Relaxed structures from a DFT study of the I2 stacking fault on (0001) in a random wurtzite Al0.667In0.333N alloy

They can include metastable forms and reference structures, such as a clean host or a free molecule. Learned potentials proposed many of the starting structures, and made any amorphous part.

The alloy (Al48In24N72), relaxed in r2SCAN:
144
Lattice="9.7423 -5.6247 0 0 11.2494 0 1.6237 -0.9375 15.7412" pbc="T T T"
Al 8.108 0.9 0.223
Al 3.254 3.715 0.22
Al 6.443 3.816 0.246
Al 6.553 -1.861 0.34
Al 9.741 -1.907 0.318
Al 4.92 0.992 0.302
In 1.65 1.056 0.345
In 9.573 3.693 0.318
Al 4.888 6.543 0.324
In 3.376 9.29 0.316
In 1.628 6.431 0.354
Al 8.024 6.59 0.383
N 8.321 0.994 2.115
N 3.101 3.653 2.143
N 6.621 3.93 2.13
N 9.919 -1.979 2.229
N 6.394 -1.9 2.228
N 4.702 0.862 2.233
N 4.832 6.751 2.233
N 8.109 -4.648 2.334
N 9.565 3.63 2.438
N 3.347 9.242 2.446
N 1.586 1.052 2.457
N 1.654 6.516 2.511
In 6.529 1.919 2.807
Al 6.459 -3.688 2.87
Al 4.857 -0.987 2.89
In 8.184 -0.966 2.888
Al 3.198 1.886 2.891
In 4.798 4.726 2.853
Al 8.129 4.75 2.94
Al 9.732 -3.746 2.963
Al 9.77 1.841 3.003
Al 1.642 4.621 2.957
Al 3.253 7.47 3.039
In 1.59 10.263 3.009
N 6.489 -3.538 4.807
N 4.875 -1.1 4.792
N 3.135 1.957 4.77
N 9.751 -3.771 4.925
N 9.768 1.849 4.946
N 6.691 2.031 4.932
N 1.634 4.656 4.907
N 8.273 4.702 4.854
N 8.36 -1.007 5.023
N 4.684 4.828 4.958
N 3.202 7.478 4.978
N 1.468 10.171 5.139
Al 8.157 -2.821 5.474
In 6.554 -0.011 5.533
Al 9.845 0.017 5.537
Al 1.624 2.811 5.509
Al 8.235 2.912 5.526
In 6.51 5.696 5.547
Al 4.821 8.393 5.529
Al 9.77 -5.607 5.603
In 3.237 -0.011 5.602
Al 3.154 5.639 5.599
Al 1.603 8.371 5.642
In 4.86 2.849 5.657
N 8.091 -2.827 7.33
N 9.918 0.125 7.43
N 1.868 2.694 7.43
N 8.112 3.112 7.429
N 3.204 5.559 7.531
N 4.674 8.306 7.501
N 9.939 -5.643 7.553
N 6.336 0.149 7.633
N 1.62 8.419 7.597
N 6.286 5.536 7.672
N 3.316 -0.011 7.75
N 4.885 2.817 7.805
In 9.842 -1.904 8.093
Al 9.76 3.777 8.122
In 6.424 -1.873 8.216
Al 1.746 0.943 8.204
In 8.156 1.099 8.173
Al 3.281 3.739 8.233
Al 4.745 6.473 8.186
In 8.09 6.512 8.222
Al 1.702 6.559 8.164
Al 3.205 9.375 8.19
Al 4.843 0.991 8.33
Al 6.474 3.766 8.266
N 9.519 3.658 9.995
N 1.767 6.413 10.049
N 3.251 -1.699 10.089
N 1.801 1.051 10.127
N 4.811 6.354 10.095
N 9.779 -2.103 10.212
N 4.914 0.992 10.226
N 3.257 3.726 10.176
N 6.472 3.741 10.197
N 8.006 1.074 10.299
N 6.69 -1.716 10.367
N 7.874 6.663 10.354
In 9.744 -5.6 10.732
Al 3.336 0.087 10.755
Al 1.688 2.83 10.808
Al 4.871 2.831 10.802
Al 3.253 5.531 10.803
Al 6.39 5.553 10.806
In 1.558 8.409 10.769
In 4.911 8.376 10.783
Al 8.168 -2.798 10.884
In 9.712 -0.064 10.871
Al 6.497 0.125 10.862
Al 8.025 2.859 10.866
N 8.355 -2.755 12.747
N 3.448 0.098 12.662
N 1.642 3.018 12.71
N 6.31 5.468 12.707
N 6.539 0.245 12.755
N 4.848 2.849 12.752
N 8.053 2.839 12.821
N 9.767 5.409 12.815
N 3.195 5.598 12.763
N 4.917 8.206 12.894
N 1.398 8.285 12.915
N 9.682 -0.003 13.012
In 6.577 -1.786 13.401
In 1.642 0.995 13.42
Al 4.946 1.038 13.368
Al 3.256 3.746 13.373
Al 6.43 3.72 13.424
Al 4.828 6.41 13.399
Al 1.584 6.473 13.435
In 8.048 6.501 13.447
In 3.201 9.35 13.399
Al 9.809 -1.843 13.495
Al 8.116 1.016 13.483
Al 9.635 3.69 13.469
N 11.265 0.783 15.289
N 5.066 1.01 15.288
N 3.234 3.488 15.284
N 5.008 6.377 15.271
N 9.777 -1.908 15.446
N 8.135 0.997 15.448
N 6.457 3.759 15.401
N 9.525 3.894 15.352
N 11.151 -4.625 15.535
N 6.722 -1.743 15.524
N 3.237 9.358 15.504
N 8.074 -4.656 15.604

The alloy (Al48In24N72), relaxed in r2SCAN:
144
Lattice="9.7423 -5.6247 0 0 11.2494 0 -1.6237 -0.9375 15.7365" pbc="T T T"
Al 8.093 0.898 0.246
Al 3.26 3.733 0.229
Al 6.438 3.787 0.239
In 3.4 -1.944 0.301
Al 4.937 0.998 0.3
Al -0.019 3.731 0.297
In 9.565 3.697 0.344
In 1.627 6.454 0.329
Al 4.895 6.534 0.328
Al 6.568 -1.877 0.355
In 1.665 1.073 0.372
Al 8.021 6.569 0.374
N 6.606 3.859 2.114
N 6.422 -1.951 2.248
N 4.721 0.874 2.215
N 8.293 0.989 2.152
N 0.138 3.677 2.188
N 3.106 3.703 2.164
N 4.841 6.733 2.244
N 8.103 -4.702 2.311
N 3.41 -1.953 2.426
N 1.616 1.102 2.508
N 1.653 6.58 2.478
N -0.179 9.272 2.475
Al 6.486 -3.751 2.901
Al 4.929 -0.954 2.888
Al -0.044 1.901 2.888
Al 3.253 1.933 2.903
In 6.509 1.891 2.919
Al 1.593 4.674 2.884
In 4.843 4.717 2.897
Al 8.066 4.699 2.95
In 1.621 -0.974 2.96
In 8.164 -0.971 2.964
Al 0.007 7.47 3.021
Al 3.266 7.525 2.985
N 5.12 -0.978 4.81
N -0.183 1.95 4.768
N 3.456 2.05 4.783
N 1.419 4.783 4.766
N 6.503 -3.772 4.879
N 7.937 4.564 4.864
N 3.243 7.678 4.889
N 5.021 4.681 5.03
N -0.057 7.461 4.971
N 1.616 -1.129 5.085
N 8.115 -0.951 5.115
N 6.514 1.867 5.092
Al 4.92 -2.791 5.422
In 3.35 0.016 5.501
Al 8.092 -2.822 5.553
In -0.085 -0.016 5.604
Al 6.56 0.019 5.578
In 1.6 2.822 5.57
Al 8.103 2.789 5.601
Al 4.953 2.889 5.584
Al -0.057 5.625 5.6
Al 6.542 5.644 5.565
In 3.199 5.651 5.558
Al 1.568 8.346 5.618
N 4.867 -2.789 7.287
N 8.356 -2.947 7.458
N 6.645 0.123 7.465
N 4.84 3.091 7.467
N -0.017 5.553 7.529
N 6.717 5.597 7.519
N 3.108 0.164 7.609
N 8.125 2.827 7.563
N 1.424 8.273 7.568
N 1.635 2.812 7.743
N 3.03 5.528 7.682
N 0.055 -0.016 7.752
In 6.605 -1.902 8.115
Al 8.203 0.942 8.137
Al 6.506 3.775 8.113
Al 8.242 -4.691 8.222
In 3.182 -1.862 8.191
In 4.904 1.095 8.219
Al 0.038 3.729 8.22
Al 1.502 6.461 8.227
In 4.85 6.524 8.165
Al -0.038 9.376 8.203
Al 1.596 0.989 8.299
Al 3.213 3.755 8.266
N 8.273 0.797 10.028
N 6.273 3.656 9.989
N 8.292 -4.58 10.14
N 1.565 6.35 10.122
N 0.003 9.552 10.099
N 6.536 -2.104 10.223
N 1.666 0.993 10.206
N 0.013 3.721 10.169
N 3.218 3.735 10.195
N 3.444 -1.714 10.35
N 4.76 1.071 10.331
N 4.629 6.664 10.312
In 6.488 5.649 10.728
Al 8.187 -2.799 10.811
Al 0.091 0.087 10.756
Al 1.622 2.827 10.804
In 8.054 2.786 10.772
Al 0.005 5.529 10.804
Al 3.149 5.55 10.797
In 1.668 8.381 10.782
Al 4.918 -2.801 10.87
In 6.479 -0.061 10.865
Al 3.245 0.121 10.863
Al 4.777 2.86 10.867
N 5.108 -2.76 12.733
N 8.14 -2.61 12.714
N 0.206 0.098 12.666
N 3.07 5.469 12.699
N 3.286 0.242 12.755
N 1.602 2.849 12.751
N 4.807 2.84 12.817
N 6.52 5.406 12.813
N -0.054 5.599 12.768
N 7.898 2.662 12.917
N 1.671 8.214 12.899
N 6.439 -0.004 13.001
In 8.139 -4.635 13.42
In 3.341 -1.787 13.401
Al 8.072 0.85 13.441
Al 1.7 1.04 13.375
Al 0.01 3.746 13.373
Al 3.186 3.721 13.42
Al 1.588 6.414 13.391
In 4.803 6.501 13.446
In -0.046 9.354 13.415
Al 6.559 -1.841 13.486
Al 4.871 1.012 13.47
Al 6.387 3.686 13.467
N 7.998 0.792 15.297
N 1.824 1.022 15.297
N -0.012 3.496 15.284
N 6.273 3.878 15.347
N 1.774 6.384 15.266
N 6.522 -1.903 15.433
N 4.891 0.988 15.424
N 3.214 3.758 15.394
N 7.908 -4.631 15.541
N 3.502 -1.74 15.523
N -0.012 9.367 15.53
N 4.831 6.585 15.597

The alloy (Al48In24N72), relaxed in r2SCAN:
144
Lattice="9.7423 -5.6247 0 0 11.2494 0 0 1.8749 15.7402" pbc="T T T"
Al 8.106 0.896 0.227
Al 3.258 3.713 0.238
Al 6.449 3.801 0.247
Al 9.717 -1.91 0.314
Al 4.927 1.003 0.285
In 1.62 6.445 0.303
Al 4.888 6.55 0.323
In 3.383 9.318 0.316
Al 6.549 -1.857 0.367
In 1.648 1.063 0.352
In 9.57 3.703 0.359
Al 8.02 6.575 0.366
N 8.331 0.975 2.119
N 6.635 3.886 2.131
N 4.716 0.894 2.193
N 0.128 3.636 2.221
N 3.114 3.649 2.189
N 4.831 6.761 2.232
N 6.376 -1.904 2.275
N 8.097 6.558 2.295
N 1.649 6.533 2.441
N 3.37 9.305 2.447
N 1.574 1.078 2.465
N 9.575 3.644 2.493
In 6.547 1.884 2.835
Al 9.68 -3.77 2.935
Al 4.861 -0.901 2.917
Al 3.211 1.851 2.91
Al 1.606 4.635 2.878
In 4.837 4.737 2.853
Al 6.488 7.526 2.87
In 8.163 -0.969 2.958
Al 8.101 4.735 2.978
Al 0.036 7.455 3
Al 3.226 7.51 2.956
In 1.605 10.297 3.052
N 4.891 -0.719 4.85
N 3.258 1.685 4.805
N 1.474 4.712 4.759
N 6.646 7.49 4.805
N 3.058 7.619 4.826
N 9.564 -3.888 4.866
N 8.12 4.691 4.928
N 0.01 7.465 4.942
N 6.745 1.802 4.982
N 5.039 4.825 4.967
N 8.145 -0.972 5.117
N 1.571 10.296 5.198
Al 6.542 0.005 5.52
In 4.935 2.779 5.542
Al 8.22 2.846 5.518
Al 6.585 5.72 5.527
In 4.874 8.48 5.501
Al 8.152 -2.842 5.573
Al 3.22 -0.047 5.6
In 1.571 2.743 5.556
Al 0.018 5.616 5.561
Al 9.691 5.596 5.621
In 3.194 5.658 5.632
Al 1.555 8.424 5.621
N 6.475 0.014 7.37
N 8.299 2.954 7.415
N 6.484 5.927 7.427
N 8.334 -2.864 7.522
N 0.263 5.508 7.463
N 1.603 8.351 7.545
N 3.072 -0.126 7.555
N 4.718 2.957 7.638
N 9.727 5.64 7.58
N 4.668 8.346 7.64
N 1.688 2.79 7.714
N 3.261 5.628 7.786
In 8.239 0.927 8.1
Al 8.129 6.584 8.129
Al 0.092 9.383 8.14
In 6.48 -1.929 8.189
Al 1.583 0.941 8.192
Al 0.127 3.744 8.194
In 6.534 3.914 8.173
Al 3.137 9.282 8.195
In 4.811 0.95 8.256
Al 3.216 3.8 8.31
Al 1.67 6.547 8.254
Al 4.848 6.577 8.253
N 7.891 6.471 9.998
N 0.153 9.233 10.031
N 1.626 1.119 10.088
N 0.176 3.859 10.12
N 3.195 9.164 10.102
N 8.162 0.717 10.215
N 3.287 3.806 10.214
N 1.639 6.538 10.188
N 4.847 6.555 10.189
N 6.255 -1.773 10.33
N 6.382 3.888 10.299
N 5.067 1.101 10.396
In 8.118 -2.786 10.732
In 3.283 -0.06 10.784
Al 1.712 2.901 10.756
Al 0.067 5.641 10.808
Al 3.25 5.643 10.804
In 9.676 5.601 10.764
Al 1.632 8.347 10.803
Al 4.775 8.365 10.804
Al 6.55 0.012 10.879
In 8.096 2.757 10.865
Al 4.871 2.942 10.866
Al 6.398 5.673 10.864
N 6.735 0.053 12.741
N 1.826 2.911 12.662
N 0.02 5.829 12.712
N 4.691 8.282 12.707
N 8.141 -3.029 12.815
N 4.914 3.063 12.758
N 3.227 5.663 12.753
N 6.428 5.653 12.818
N 1.572 8.413 12.77
N 3.291 -0.224 12.895
N 9.517 5.476 12.905
N 8.06 2.809 13.004
In 1.572 0.914 13.406
In 4.961 1.026 13.393
Al 9.696 3.669 13.433
In 0.019 3.805 13.417
Al 3.321 3.853 13.371
Al 4.808 6.533 13.428
Al 1.633 6.554 13.374
Al 3.21 9.231 13.396
In 6.427 -1.932 13.454
Al 8.183 0.969 13.492
Al 6.495 3.83 13.477
Al 8.012 6.499 13.465
N 9.625 3.617 15.286
N 3.438 3.829 15.288
N 1.609 6.292 15.294
N 7.901 6.694 15.346
N 3.393 9.209 15.268
N 8.144 0.905 15.442
N 6.516 3.807 15.435
N 4.834 6.571 15.412
N 9.522 -1.817 15.528
N 1.604 0.926 15.512
N 5.11 1.077 15.518
N 6.451 -1.838 15.61

The alloy (Al48In24N72), relaxed in r2SCAN:
144
Lattice="9.7423 -5.6247 0 0 11.2494 0 -1.6237 0.9375 15.7323" pbc="T T T"
Al 8.102 0.902 0.228
Al 3.25 3.729 0.243
Al 6.452 3.804 0.245
In 3.385 -1.948 0.302
Al 4.932 0.99 0.32
Al -0.027 3.739 0.311
In 9.563 3.699 0.335
In 1.619 6.444 0.332
Al 4.889 6.534 0.34
Al 6.555 -1.862 0.356
In 1.632 1.073 0.36
Al 8.022 6.582 0.377
N 8.326 1.002 2.119
N 6.66 3.903 2.118
N 0.122 3.697 2.211
N 3.089 3.69 2.182
N 8.115 -4.666 2.311
N 6.4 -1.924 2.252
N 4.723 0.854 2.259
N 4.841 6.719 2.265
N 3.362 9.248 2.425
N 1.554 1.103 2.485
N 1.639 6.55 2.473
N -0.169 9.286 2.462
Al 6.493 -3.726 2.874
Al 4.867 -1.02 2.928
Al -0.068 1.947 2.94
Al 3.201 1.897 2.881
In 6.562 1.92 2.862
Al 1.579 4.669 2.929
In 4.856 4.681 2.877
In 8.146 -0.93 2.96
Al 8.125 4.756 2.976
Al 0.024 7.492 3.005
Al 3.24 7.474 2.992
In 1.616 10.292 2.967
N 3.26 1.889 4.733
N 6.639 -3.681 4.79
N 1.409 4.787 4.842
N 4.885 -1.179 4.863
N -0.203 2.059 4.86
N 8.195 4.764 4.921
N 0.017 7.53 4.935
N 3.101 7.498 4.887
N 6.766 1.978 5.007
N 5.088 4.544 4.987
N 8.079 -0.85 5.108
N 1.616 10.162 5.086
In 4.97 0.895 5.446
Al 8.109 -4.638 5.521
Al 6.541 -1.926 5.505
In 1.525 0.985 5.542
Al 1.563 6.582 5.536
Al 3.213 9.293 5.53
Al 8.243 0.989 5.603
Al -0.079 3.825 5.597
In 3.177 3.812 5.581
Al 6.684 3.773 5.589
In 4.909 6.581 5.556
Al -0.002 9.367 5.586
N 6.649 -2.061 7.397
N 3.082 9.269 7.429
N 4.908 0.955 7.549
N 8.385 1.041 7.496
N -0.006 3.797 7.536
N 6.754 3.813 7.498
N 1.64 6.544 7.501
N 8.09 6.567 7.505
N 0.032 9.425 7.548
N 1.411 1.102 7.687
N 3.031 3.844 7.696
N 4.844 6.309 7.673
Al 8.208 -2.844 8.129
In 6.663 -0.055 8.131
Al 8.256 2.821 8.148
Al 6.526 5.583 8.146
Al 1.564 8.369 8.121
In 3.169 0.017 8.234
In 4.908 2.959 8.207
Al 0.085 5.629 8.18
In 4.838 8.383 8.206
Al -0.076 11.287 8.162
Al 1.528 2.891 8.272
Al 3.173 5.628 8.26
N 8.277 2.651 10.038
N 6.289 5.508 10.021
N 1.591 8.225 10.046
N 8.3 -2.727 10.073
N -0.024 0.183 10.073
N 0.044 5.582 10.142
N 6.55 -0.247 10.244
N 1.647 2.873 10.192
N 3.192 5.626 10.198
N 4.749 2.943 10.331
N 4.629 8.534 10.348
N 3.431 0.161 10.395
In 6.499 -3.735 10.718
Al 8.207 -0.94 10.79
Al 0.084 1.958 10.758
In 8.062 4.638 10.787
Al 1.624 4.697 10.827
Al 0.028 7.394 10.779
Al 3.146 7.43 10.816
In 1.646 10.25 10.76
Al 4.921 -0.928 10.886
In 6.469 1.803 10.861
Al 3.231 2.003 10.874
Al 4.766 4.735 10.865
N 5.105 -0.886 12.748
N 8.148 -0.738 12.697
N 0.201 1.975 12.664
N 3.063 7.343 12.712
N 3.276 2.123 12.766
N 1.601 4.718 12.767
N 4.799 4.717 12.82
N 6.52 7.285 12.804
N -0.046 7.469 12.75
N 7.896 4.535 12.922
N 1.658 10.08 12.88
N 6.435 1.871 13.002
In 8.132 -2.755 13.415
In 3.328 0.085 13.388
Al 8.075 2.722 13.427
Al 1.694 2.912 13.391
Al 0.01 5.619 13.372
Al 3.183 5.594 13.431
Al 1.582 8.287 13.395
In -0.05 11.227 13.408
Al 6.561 0.032 13.48
Al 4.866 2.889 13.473
Al 6.386 5.564 13.457
In 4.803 8.374 13.45
N 8.008 2.67 15.28
N 1.816 2.891 15.317
N -0.018 5.366 15.283
N 6.276 5.768 15.336
N 1.769 8.254 15.269
N 6.518 -0.025 15.429
N 4.887 2.868 15.436
N 3.21 5.63 15.409
N 7.893 -2.738 15.528
N 3.483 0.135 15.517
N -0.016 11.245 15.517
N 4.822 -2.783 15.609

The alloy (Al48In24N72), relaxed in r2SCAN:
144
Lattice="9.7423 -5.6247 0 0 11.2494 0 0 -1.8749 15.7434" pbc="T T T"
Al 8.099 0.904 0.223
Al 3.253 3.728 0.232
Al 6.449 3.796 0.24
In 3.381 -1.943 0.291
Al 9.722 -1.888 0.305
Al 4.93 0.991 0.307
In 1.638 1.069 0.347
In 9.565 3.7 0.337
In 1.618 6.448 0.322
Al 4.888 6.536 0.34
Al 8.024 -4.674 0.376
Al 6.555 -1.861 0.358
N 8.32 1.002 2.112
N 6.644 3.88 2.114
N 4.715 0.857 2.236
N 0.141 3.696 2.207
N 3.099 3.688 2.166
N 8.115 -4.678 2.317
N 6.396 -1.917 2.256
N 4.838 6.729 2.27
N 3.355 -1.984 2.412
N 1.565 1.094 2.466
N 9.571 3.654 2.46
N 1.643 6.558 2.466
Al 6.495 -3.722 2.875
Al 9.695 -3.688 2.924
Al 4.855 -0.997 2.917
In 8.159 -0.936 2.941
Al 3.203 1.897 2.875
In 6.542 1.894 2.868
Al 1.608 4.675 2.919
In 4.853 4.688 2.875
In 1.606 -0.957 2.979
Al 8.105 4.724 2.967
Al 0.018 7.484 3
Al 3.234 7.5 2.992
N 3.256 1.893 4.724
N 6.656 -3.667 4.8
N 9.579 -3.588 4.839
N 4.866 -1.139 4.844
N 1.483 4.805 4.832
N 9.741 1.883 4.932
N 8.137 4.698 4.906
N 3.089 7.567 4.892
N 6.728 1.914 5.01
N 5.079 4.585 4.984
N 1.57 -1.095 5.098
N 8.126 -0.881 5.088
Al 8.141 -4.689 5.446
Al 6.533 -1.881 5.464
In 4.916 0.898 5.544
Al -0.001 3.819 5.537
Al 1.577 6.611 5.532
In 4.892 6.63 5.536
Al 3.202 -1.891 5.561
Al 8.233 0.948 5.6
In 1.549 0.973 5.587
Al 6.608 3.705 5.589
Al 9.692 3.715 5.58
In 3.218 3.794 5.629
N 6.51 -1.873 7.335
N 8.287 -4.845 7.354
N 0.263 3.838 7.443
N 3.076 -1.719 7.487
N 8.362 0.985 7.501
N 6.484 3.502 7.496
N 9.696 3.742 7.548
N 1.667 6.612 7.515
N 1.603 0.996 7.743
N 4.67 1.027 7.666
N 4.678 6.49 7.65
N 3.257 3.741 7.763
In 8.247 -2.843 8.081
Al 8.131 2.762 8.128
Al 0.141 5.629 8.115
Al 1.58 8.492 8.106
In 4.808 -2.724 8.239
Al 0.059 -0.036 8.175
In 6.531 0.093 8.18
In 6.486 5.541 8.183
Al 3.163 5.582 8.242
Al 3.174 0.056 8.25
Al 1.675 2.825 8.283
Al 4.843 2.801 8.267
N 7.898 2.695 10.002
N 0.17 5.466 10.016
N 1.635 8.641 10.025
N 0.152 0.078 10.113
N 3.196 5.434 10.142
N 8.164 -3.044 10.206
N 3.284 0.048 10.178
N 1.645 2.781 10.215
N 4.84 2.809 10.204
N 6.381 0.118 10.307
N 6.26 5.711 10.337
N 5.074 -2.631 10.388
In 9.703 1.843 10.742
In 8.107 4.686 10.743
Al 1.708 -0.846 10.752
Al 0.064 1.872 10.807
Al 3.251 1.884 10.825
Al 1.641 4.593 10.826
Al 4.773 4.618 10.83
In 3.288 7.468 10.776
Al 6.549 -3.744 10.871
In 8.107 -1.003 10.859
Al 4.865 -0.805 10.881
Al 6.398 1.908 10.864
N 6.732 -3.701 12.738
N 1.827 -0.838 12.658
N 0.017 2.072 12.71
N 4.693 4.529 12.725
N 4.905 -0.687 12.767
N 3.229 1.905 12.766
N 6.428 1.896 12.819
N 8.14 4.467 12.826
N 1.572 4.661 12.779
N 9.522 1.723 12.89
N 3.29 7.278 12.894
N 8.06 -0.943 13
In 4.962 -2.724 13.396
Al 9.696 -0.084 13.431
In 0.014 0.053 13.421
Al 3.32 0.099 13.39
Al 1.63 2.804 13.374
Al 4.812 2.779 13.435
Al 3.21 5.479 13.402
In 1.57 8.414 13.404
Al 8.181 -2.781 13.488
Al 6.493 0.074 13.478
Al 8.013 2.743 13.461
In 6.428 5.564 13.465
N 9.626 -0.137 15.284
N 3.44 0.078 15.311
N 1.608 2.554 15.286
N 7.9 2.947 15.343
N 3.394 5.445 15.276
N 8.141 -2.838 15.438
N 6.51 0.052 15.435
N 4.837 2.819 15.413
N 9.517 -5.553 15.537
N 5.11 -2.678 15.521
N 1.603 8.431 15.51
N 6.449 5.653 15.624

The alloy (Al48In24N72), relaxed in r2SCAN:
144
Lattice="9.7423 -5.6247 0 0 11.2494 0 1.6237 0.9375 15.7409" pbc="T T T"
Al 8.099 0.902 0.233
Al 3.253 3.73 0.235
Al 6.452 3.799 0.239
Al 9.719 -1.89 0.309
Al 4.932 0.996 0.313
In 1.641 1.069 0.344
In 9.567 3.703 0.339
In 1.624 6.449 0.329
Al 4.894 6.539 0.331
In 3.385 9.304 0.278
Al 6.556 -1.862 0.358
Al 8.023 6.576 0.373
N 8.312 0.994 2.13
N 6.648 3.888 2.111
N 9.872 -1.941 2.215
N 4.715 0.865 2.242
N 3.093 3.685 2.168
N 4.848 6.732 2.248
N 6.395 -1.922 2.252
N 8.109 6.565 2.311
N 3.373 9.261 2.395
N 1.567 1.09 2.465
N 9.583 3.653 2.469
N 1.652 6.552 2.477
Al 9.685 -3.712 2.922
Al 4.863 -0.991 2.912
Al 3.198 1.899 2.885
In 6.536 1.913 2.873
Al 1.598 4.662 2.922
In 4.847 4.7 2.855
Al 6.493 7.526 2.878
In 8.146 -0.95 2.957
Al 9.765 1.852 2.996
Al 8.112 4.724 2.971
Al 3.261 7.499 2.983
In 1.634 10.287 2.971
N 3.241 1.901 4.742
N 9.556 -3.647 4.834
N 4.879 -1.111 4.837
N 1.445 4.78 4.838
N 6.646 7.583 4.801
N 9.747 1.863 4.927
N 5.049 4.61 4.95
N 8.158 4.691 4.915
N 3.139 7.558 4.875
N 6.707 1.973 5.02
N 8.09 -0.908 5.116
N 1.644 10.139 5.088
Al 6.487 -1.899 5.505
Al 9.704 -1.873 5.522
Al 9.758 3.702 5.543
Al 8.101 6.54 5.474
Al 1.615 6.604 5.481
In 4.918 0.923 5.553
In 1.542 0.952 5.592
Al 8.193 0.953 5.558
In 3.204 3.815 5.628
Al 6.579 3.778 5.597
In 4.916 6.621 5.601
Al 3.27 9.341 5.58
N 9.941 -2.054 7.402
N 6.29 -1.981 7.403
N 8.171 0.946 7.414
N 8.081 6.322 7.413
N 1.876 6.654 7.411
N 6.312 3.839 7.502
N 9.933 3.789 7.462
N 3.304 9.431 7.552
N 4.672 1.091 7.687
N 4.889 6.559 7.742
N 1.581 0.942 7.768
N 3.233 3.81 7.768
In 8.085 -2.894 8.114
In 9.901 -0.041 8.113
Al 9.713 5.565 8.122
Al 1.741 8.45 8.087
Al 3.197 0.038 8.226
In 6.458 0.013 8.211
In 8.122 2.913 8.188
Al 6.462 5.598 8.215
Al 4.809 8.398 8.202
Al 1.701 2.793 8.263
Al 4.828 2.898 8.262
Al 3.299 5.66 8.268
N 9.484 5.504 9.996
N 1.779 8.288 9.996
N 3.248 0.19 10.127
N 4.836 8.26 10.106
N 9.798 -0.231 10.228
N 1.788 2.91 10.176
N 4.919 2.883 10.187
N 3.268 5.613 10.206
N 6.457 5.615 10.166
N 7.875 -2.72 10.277
N 7.991 2.931 10.31
N 6.7 0.166 10.367
In 9.722 -3.748 10.721
In 4.92 -0.974 10.796
Al 3.344 1.975 10.783
Al 1.698 4.704 10.832
Al 4.872 4.712 10.824
Al 3.265 7.427 10.804
Al 6.4 7.428 10.798
In 1.548 10.278 10.755
Al 8.176 -0.936 10.861
In 9.724 1.815 10.855
Al 6.486 1.998 10.876
Al 8 4.718 10.863
N 8.359 -0.892 12.729
N 3.459 1.985 12.682
N 1.646 4.897 12.727
N 6.32 7.343 12.698
N 9.761 -3.969 12.807
N 6.53 2.121 12.763
N 4.854 4.726 12.765
N 8.046 4.71 12.817
N 3.198 7.485 12.766
N 4.922 -1.158 12.908
N 1.397 10.16 12.9
N 9.683 1.873 12.998
In 3.194 -0.022 13.397
In 6.595 0.089 13.4
In 1.634 2.869 13.415
Al 4.95 2.918 13.395
Al 3.258 5.627 13.378
Al 6.435 5.597 13.432
Al 4.838 8.291 13.394
Al 1.577 8.354 13.436
In 8.052 -2.874 13.456
Al 9.805 0.034 13.488
Al 8.117 2.888 13.477
Al 9.632 5.559 13.458
N 11.251 2.672 15.291
N 5.07 2.895 15.313
N 3.232 5.37 15.29
N 9.525 5.762 15.338
N 5.02 8.251 15.266
N 9.765 -0.025 15.438
N 8.136 2.867 15.436
N 6.462 5.633 15.408
N 11.142 -2.742 15.533
N 3.228 -0.007 15.506
N 6.738 0.139 15.522
N 8.075 -2.781 15.609
